Relaxed crystal structures

TaSn2 (Fddd), relaxed in PBEsol:
{"group": "Fddd", "origin": 2, "cell": {"a": 5.625, "b": 9.749, "c": 19.128}, "sites": [["Ta", "16g", 0.125, 0.125, 0.4979], ["Sn", "16g", 0.125, 0.125, 0.0438], ["Sn", "16f", 0.125, 0.4562, 0.125]]}

TaSiSb (P4/nmm), relaxed in r2SCAN:
{"group": "P4/nmm", "origin": 2, "cell": {"a": 3.658, "c": 8.158}, "sites": [["Si", "2a", 0.75, 0.25, 0], ["Ta", "2c", 0.25, 0.25, 0.2385], ["Sb", "2c", 0.25, 0.25, 0.6169]]}

TaInSi (P4/nmm), relaxed in r2SCAN:
{"group": "P4/nmm", "origin": 2, "cell": {"a": 3.491, "c": 9.093}, "sites": [["Si", "2a", 0.75, 0.25, 0], ["Ta", "2c", 0.25, 0.25, 0.2139], ["In", "2c", 0.25, 0.25, 0.6035]]}

Ta3Cd (C2/m), relaxed in r2SCAN:
{"group": "C2/m", "cell": {"a": 4.683, "b": 3.365, "c": 18.888, "beta": 91.32}, "sites": [["Ta", "4i", 0.256, 0, 0.0615], ["Ta", "4i", 0.7676, 0, 0.184], ["Ta", "4i", 0.2778, 0, 0.3034], ["Cd", "4i", 0.8034, 0, 0.4332]]}

Ta3Cd (P4/nmm), relaxed in r2SCAN:
{"group": "P4/nmm", "origin": 2, "cell": {"a": 3.351, "c": 13.379}, "sites": [["Ta", "2c", 0.25, 0.25, 0.0639], ["Ta", "2c", 0.25, 0.25, 0.8158], ["Ta", "2c", 0.25, 0.25, 0.2922], ["Cd", "2c", 0.25, 0.25, 0.566]]}

Ta3Ag (C2/m), relaxed in r2SCAN:
{"group": "C2/m", "cell": {"a": 4.595, "b": 3.339, "c": 18.622, "beta": 91.06}, "sites": [["Ta", "4i", 0.255, 0, 0.0633], ["Ta", "4i", 0.7645, 0, 0.1886], ["Ta", "4i", 0.2735, 0, 0.3112], ["Ag", "4i", 0.7786, 0, 0.4375]]}

Ta3Ag2 (C2/m), relaxed in r2SCAN:
{"group": "C2/m", "cell": {"a": 4.61, "b": 3.334, "c": 23.175, "beta": 92.8}, "sites": [["Ta", "4i", 0.2628, 0, 0.0508], ["Ta", "4i", 0.7878, 0, 0.1518], ["Ta", "4i", 0.3121, 0, 0.2503], ["Ag", "4i", 0.8288, 0, 0.3518], ["Ag", "4i", 0.2777, 0, 0.4507]]}

Ta4Ag (C2/m), relaxed in r2SCAN:
{"group": "C2/m", "cell": {"a": 4.645, "b": 3.316, "c": 46.602, "beta": 91.58}, "sites": [["Ta", "4i", 0.257, 0, 0.0251], ["Ta", "4i", 0.7709, 0, 0.0753], ["Ta", "4i", 0.2852, 0, 0.1256], ["Ta", "4i", 0.799, 0, 0.1759], ["Ta", "4i", 0.313, 0, 0.2261], ["Ta", "4i", 0.8268, 0, 0.2765], ["Ta", "4i", 0.3406, 0, 0.3266], ["Ta", "4i", 0.8538, 0, 0.3756], ["Ag", "4i", 0.3581, 0, 0.4261], ["Ag", "4i", 0.7851, 0, 0.4754]]}

Ta5Hg (C2/m), relaxed in r2SCAN:
{"group": "C2/m", "cell": {"a": 4.717, "b": 3.344, "c": 28.224, "beta": 90.34}, "sites": [["Ta", "4i", 0.2513, 0, 0.041], ["Ta", "4i", 0.754, 0, 0.1229], ["Ta", "4i", 0.2588, 0, 0.2049], ["Ta", "4i", 0.7619, 0, 0.2869], ["Ta", "4i", 0.2617, 0, 0.3667], ["Hg", "4i", 0.8626, 0, 0.4531]]}

Ta3Ag (C2/m), relaxed in PBEsol:
{"group": "C2/m", "cell": {"a": 4.557, "b": 3.318, "c": 18.447, "beta": 91.01}, "sites": [["Ta", "4i", 0.2546, 0, 0.0633], ["Ta", "4i", 0.7634, 0, 0.1888], ["Ta", "4i", 0.2719, 0, 0.3122], ["Ag", "4i", 0.776, 0, 0.4379]]}

Ta2Ag (C2/m), relaxed in r2SCAN:
{"group": "C2/m", "cell": {"a": 4.646, "b": 3.308, "c": 55.856, "beta": 93.02}, "sites": [["Ta", "4i", 0.2632, 0, 0.021], ["Ta", "4i", 0.7898, 0, 0.063], ["Ta", "4i", 0.3161, 0, 0.105], ["Ta", "4i", 0.8428, 0, 0.1471], ["Ta", "4i", 0.3694, 0, 0.1892], ["Ta", "4i", 0.8962, 0, 0.2313], ["Ta", "4i", 0.4226, 0, 0.2731], ["Ta", "4i", 0.9481, 0, 0.3141], ["Ag", "4i", 0.462, 0, 0.3564], ["Ag", "4i", 0.9002, 0, 0.3977], ["Ag", "4i", 0.3401, 0, 0.4387], ["Ag", "4i", 0.7794, 0, 0.4796]]}

Ta5Ag (C2/m), relaxed in r2SCAN:
{"group": "C2/m", "cell": {"a": 4.644, "b": 3.318, "c": 55.924, "beta": 91.25}, "sites": [["Ta", "4i", 0.2553, 0, 0.0209], ["Ta", "4i", 0.766, 0, 0.0628], ["Ta", "4i", 0.2767, 0, 0.1046], ["Ta", "4i", 0.7875, 0, 0.1464], ["Ta", "4i", 0.2984, 0, 0.1883], ["Ta", "4i", 0.8093, 0, 0.2302], ["Ta", "4i", 0.3202, 0, 0.272], ["Ta", "4i", 0.8314, 0, 0.314], ["Ta", "4i", 0.3426, 0, 0.3558], ["Ta", "4i", 0.8534, 0, 0.3965], ["Ag", "4i", 0.3567, 0, 0.4385], ["Ag", "4i", 0.785, 0, 0.4796]]}

Ta5Ag (C2/m), relaxed in r2SCAN:
{"group": "C2/m", "cell": {"a": 4.653, "b": 3.311, "c": 83.944, "beta": 91.35}, "sites": [["Ta", "4i", 0.2555, 0, 0.0139], ["Ta", "4i", 0.7665, 0, 0.0418], ["Ta", "4i", 0.2776, 0, 0.0697], ["Ta", "4i", 0.7887, 0, 0.0976], ["Ta", "4i", 0.2999, 0, 0.1255], ["Ta", "4i", 0.8112, 0, 0.1534], ["Ta", "4i", 0.3227, 0, 0.1813], ["Ta", "4i", 0.8342, 0, 0.2092], ["Ta", "4i", 0.3459, 0, 0.2371], ["Ta", "4i", 0.8579, 0, 0.265], ["Ta", "4i", 0.37, 0, 0.2929], ["Ta", "4i", 0.8823, 0, 0.3208], ["Ta", "4i", 0.3949, 0, 0.3487], ["Ta", "4i", 0.9073, 0, 0.3765], ["Ta", "4i", 0.4191, 0, 0.4037], ["Ag", "4i", 0.9231, 0, 0.4318], ["Ag", "4i", 0.3541, 0, 0.4592], ["Ag", "4i", 0.7864, 0, 0.4864]]}

Ta5Ag (Cmmm), relaxed in r2SCAN:
{"group": "Cmmm", "cell": {"a": 14.307, "b": 14.251, "c": 5.295}, "sites": [["Ag", "2a", 0, 0, 0], ["Ag", "8p", 0.0976, 0.1623, 0], ["Ta", "4g", 0.3944, 0, 0], ["Ta", "8p", 0.2963, 0.1694, 0], ["Ta", "2c", 0.5, 0, 0.5], ["Ta", "4j", 0, 0.0998, 0.5], ["Ta", "8q", 0.1677, 0.2007, 0.5], ["Ta", "8q", 0.3368, 0.0989, 0.5], ["Ta", "8o", 0.1848, 0, 0.2547], ["Ta", "8n", 0, 0.3189, 0.2498]]}
